Relaxed surfaces of Pd3CuZn4 (P4/mmm)

Miller indices refer to the conventional cell with roughly a = 3.0 Å, c = 12.3 Å. A slab's termination, or an adsorbate's site, needn't be the most stable one. Unless it was free, the lattice is the bulk crystal's, which may come from another functional.

A (104) slab (4 Cu, 12 Pd and 16 Zn atoms), relaxed in r2SCAN with the first 16 atoms held:
32
Lattice="2.931 0 0 0 17.2337 0 0 0 20.8979" pbc="T T F"
Zn 1.466 2.702 9.288
Pd 0 4.891 9.321
Zn 1.466 7.067 9.341
Cu 0 0.641 9.375
Pd 0 9.258 9.375
Zn 1.466 11.448 9.409
Pd 0 13.625 9.429
Zn 1.466 15.814 9.461
Zn 1.466 0.708 11.436
Pd 0 2.897 11.469
Zn 1.466 5.073 11.489
Pd 0 7.264 11.523
Cu 0 15.881 11.523
Zn 1.466 9.454 11.557
Pd 0 11.631 11.577
Zn 1.466 13.82 11.61
Zn 1.466 4.888 7.093
Zn 1.466 9.235 7.11
Zn 1.466 0.688 7.19
Zn 1.466 13.596 7.185
Cu 0 2.774 7.283
Pd 0 7.061 7.262
Pd 0 11.411 7.326
Pd 0 15.771 7.38
Pd 0 0.751 13.518
Pd 0 5.11 13.571
Pd 0 9.461 13.636
Cu 0 13.747 13.615
Zn 1.466 2.926 13.713
Zn 1.466 15.833 13.708
Zn 1.466 7.286 13.788
Zn 1.466 11.633 13.805

A (104) slab (4 Cu, 12 Pd and 16 Zn atoms), relaxed in r2SCAN with the first 16 atoms held:
32
Lattice="2.931 0 0 0 17.2337 0 0 0 20.8979" pbc="T T F"
Zn 1.466 4.888 5.843
Zn 1.466 0.688 5.94
Zn 1.466 9.235 5.86
Zn 1.466 13.596 5.935
Cu 0 2.774 6.033
Pd 0 7.061 6.012
Pd 0 11.411 6.076
Pd 0 15.771 6.13
Zn 1.466 2.702 8.038
Cu 0 0.641 8.125
Pd 0 4.891 8.071
Zn 1.466 7.067 8.091
Pd 0 9.258 8.125
Zn 1.466 11.448 8.159
Pd 0 13.625 8.179
Zn 1.466 15.814 8.211
Zn 1.466 0.527 10.158
Pd 0 2.716 10.203
Zn 1.466 4.894 10.207
Pd 0 7.077 10.27
Zn 1.466 9.264 10.255
Pd 0 11.457 10.326
Zn 1.466 13.636 10.315
Cu 0 15.686 10.297
Pd 0 0.529 12.244
Pd 0 4.886 12.294
Pd 0 9.237 12.343
Cu 0 13.527 12.328
Zn 1.466 2.704 12.448
Zn 1.466 7.062 12.53
Zn 1.466 11.406 12.547
Zn 1.466 15.614 12.468

A (104) slab with H added as an adsorbate (8 Cu, 1 H, 24 Pd and 32 Zn atoms), relaxed in r2SCAN with the first 32 atoms held:
65
Lattice="5.8621 0 0 0 17.2337 0 0 0 20.8979" pbc="T T F"
Zn 1.466 4.888 5.843
Zn 4.397 4.888 5.843
Zn 1.466 0.688 5.94
Zn 4.397 0.688 5.94
Zn 1.466 9.235 5.86
Zn 4.397 9.235 5.86
Zn 1.466 13.596 5.935
Zn 4.397 13.596 5.935
Cu 0 2.774 6.033
Cu 2.931 2.774 6.033
Pd 0 7.061 6.012
Pd 2.931 7.061 6.012
Pd 0 11.411 6.076
Pd 2.931 11.411 6.076
Pd 0 15.771 6.13
Pd 2.931 15.771 6.13
Zn 1.466 2.702 8.038
Zn 4.397 2.702 8.038
Cu 0 0.641 8.125
Cu 2.931 0.641 8.125
Pd 0 4.891 8.071
Pd 2.931 4.891 8.071
Zn 1.466 7.067 8.091
Zn 4.397 7.067 8.091
Pd 0 9.258 8.125
Pd 2.931 9.258 8.125
Zn 1.466 11.448 8.159
Zn 4.397 11.448 8.159
Pd 0 13.625 8.179
Pd 2.931 13.625 8.179
Zn 1.466 15.814 8.211
Zn 4.397 15.814 8.211
Zn 1.466 0.54 10.145
Zn 4.397 0.54 10.151
Pd 2.935 2.728 10.189
Pd 5.858 2.728 10.189
Zn 1.466 4.906 10.237
Zn 4.397 4.912 10.208
Zn 1.466 9.28 10.249
Pd 2.932 7.087 10.263
Pd 5.861 7.087 10.263
Zn 4.397 9.278 10.253
Pd 2.932 11.476 10.32
Pd 5.861 11.476 10.32
Zn 1.466 13.646 10.309
Zn 4.397 13.646 10.314
Cu 2.933 15.699 10.299
Cu 5.861 15.699 10.299
Pd 0 0.55 12.228
Pd 2.931 0.55 12.228
Pd 0.002 9.272 12.34
Pd 2.929 9.272 12.34
Cu 0.006 13.541 12.325
Cu 2.925 13.541 12.325
Zn 1.466 2.737 12.413
Zn 4.397 2.706 12.426
Pd 2.951 4.937 12.357
Pd 5.842 4.937 12.357
Zn 1.466 15.631 12.448
Zn 4.397 15.627 12.447
Zn 1.466 7.108 12.52
Zn 4.397 7.134 12.511
Zn 1.466 11.425 12.548
Zn 4.397 11.427 12.546
H 4.397 4.468 13.339

A (104) slab with H added as an adsorbate (8 Cu, 1 H, 24 Pd and 32 Zn atoms), relaxed in r2SCAN with the first 32 atoms held:
65
Lattice="5.8621 0 0 0 17.2337 0 0 0 20.8979" pbc="T T F"
Zn 1.466 4.888 5.843
Zn 4.397 4.888 5.843
Zn 1.466 0.688 5.94
Zn 4.397 0.688 5.94
Zn 1.466 9.235 5.86
Zn 4.397 9.235 5.86
Zn 1.466 13.596 5.935
Zn 4.397 13.596 5.935
Cu 0 2.774 6.033
Cu 2.931 2.774 6.033
Pd 0 7.061 6.012
Pd 2.931 7.061 6.012
Pd 0 11.411 6.076
Pd 2.931 11.411 6.076
Pd 0 15.771 6.13
Pd 2.931 15.771 6.13
Zn 1.466 2.702 8.038
Zn 4.397 2.702 8.038
Cu 0 0.641 8.125
Cu 2.931 0.641 8.125
Pd 0 4.891 8.071
Pd 2.931 4.891 8.071
Zn 1.466 7.067 8.091
Zn 4.397 7.067 8.091
Pd 0 9.258 8.125
Pd 2.931 9.258 8.125
Zn 1.466 11.448 8.159
Zn 4.397 11.448 8.159
Pd 0 13.625 8.179
Pd 2.931 13.625 8.179
Zn 1.466 15.814 8.211
Zn 4.397 15.814 8.211
Zn 1.466 0.516 10.15
Zn 4.397 0.499 10.146
Pd 2.932 2.698 10.196
Pd 5.861 2.698 10.196
Zn 1.466 4.879 10.205
Zn 4.397 4.881 10.204
Zn 4.397 9.248 10.248
Pd 0.001 7.059 10.266
Pd 2.93 7.059 10.266
Zn 1.466 9.243 10.252
Pd 0.013 11.442 10.318
Pd 2.918 11.442 10.318
Zn 1.466 13.605 10.278
Cu 0.01 15.651 10.303
Cu 2.921 15.651 10.303
Zn 4.397 13.595 10.381
Pd 2.943 0.545 12.234
Pd 5.85 0.545 12.234
Pd 0 4.881 12.295
Pd 2.931 4.881 12.295
Pd 0 9.2 12.339
Pd 2.931 9.2 12.339
Zn 1.466 2.711 12.445
Zn 4.397 2.722 12.447
Cu 0.056 13.507 12.372
Cu 2.875 13.507 12.372
Zn 4.397 15.593 12.426
Zn 1.466 15.685 12.413
Zn 1.466 7.04 12.53
Zn 4.397 7.045 12.53
Zn 4.397 11.361 12.498
Zn 1.466 11.328 12.562
H 1.466 13.134 13.295

A (104) slab with H added as an adsorbate (8 Cu, 1 H, 24 Pd and 32 Zn atoms), relaxed in r2SCAN with the first 32 atoms held:
65
Lattice="5.8621 0 0 0 17.2337 0 0 0 20.8979" pbc="T T F"
Zn 1.466 4.888 5.843
Zn 4.397 4.888 5.843
Zn 1.466 0.688 5.94
Zn 4.397 0.688 5.94
Zn 1.466 9.235 5.86
Zn 4.397 9.235 5.86
Zn 1.466 13.596 5.935
Zn 4.397 13.596 5.935
Cu 0 2.774 6.033
Cu 2.931 2.774 6.033
Pd 0 7.061 6.012
Pd 2.931 7.061 6.012
Pd 0 11.411 6.076
Pd 2.931 11.411 6.076
Pd 0 15.771 6.13
Pd 2.931 15.771 6.13
Zn 1.466 2.702 8.038
Zn 4.397 2.702 8.038
Cu 0 0.641 8.125
Cu 2.931 0.641 8.125
Pd 0 4.891 8.071
Pd 2.931 4.891 8.071
Zn 1.466 7.067 8.091
Zn 4.397 7.067 8.091
Pd 0 9.258 8.125
Pd 2.931 9.258 8.125
Zn 1.466 11.448 8.159
Zn 4.397 11.448 8.159
Pd 0 13.625 8.179
Pd 2.931 13.625 8.179
Zn 1.466 15.814 8.211
Zn 4.397 15.814 8.211
Zn 1.458 0.547 10.148
Zn 4.405 0.547 10.148
Pd 0 2.717 10.231
Pd 2.931 2.742 10.197
Zn 1.463 4.923 10.203
Zn 4.4 4.923 10.203
Pd 0 7.11 10.268
Pd 2.931 7.11 10.266
Zn 1.47 9.293 10.253
Zn 4.393 9.293 10.253
Pd 0 11.483 10.318
Pd 2.931 11.505 10.327
Zn 1.468 13.666 10.311
Zn 4.394 13.666 10.311
Cu 0 15.69 10.26
Cu 2.931 15.736 10.333
Pd 2.931 0.612 12.225
Pd 0 0.634 12.28
Pd 0 4.967 12.298
Pd 2.931 4.971 12.292
Pd 0 9.293 12.347
Pd 2.931 9.295 12.347
Cu 0 13.549 12.301
Cu 2.931 13.591 12.334
Zn 1.479 2.808 12.45
Zn 4.383 2.808 12.45
Zn 1.464 7.135 12.536
Zn 4.398 7.135 12.536
Zn 1.47 11.453 12.545
Zn 4.392 11.453 12.545
Zn 1.459 15.67 12.46
Zn 4.403 15.67 12.46
H 0 16.623 13.437
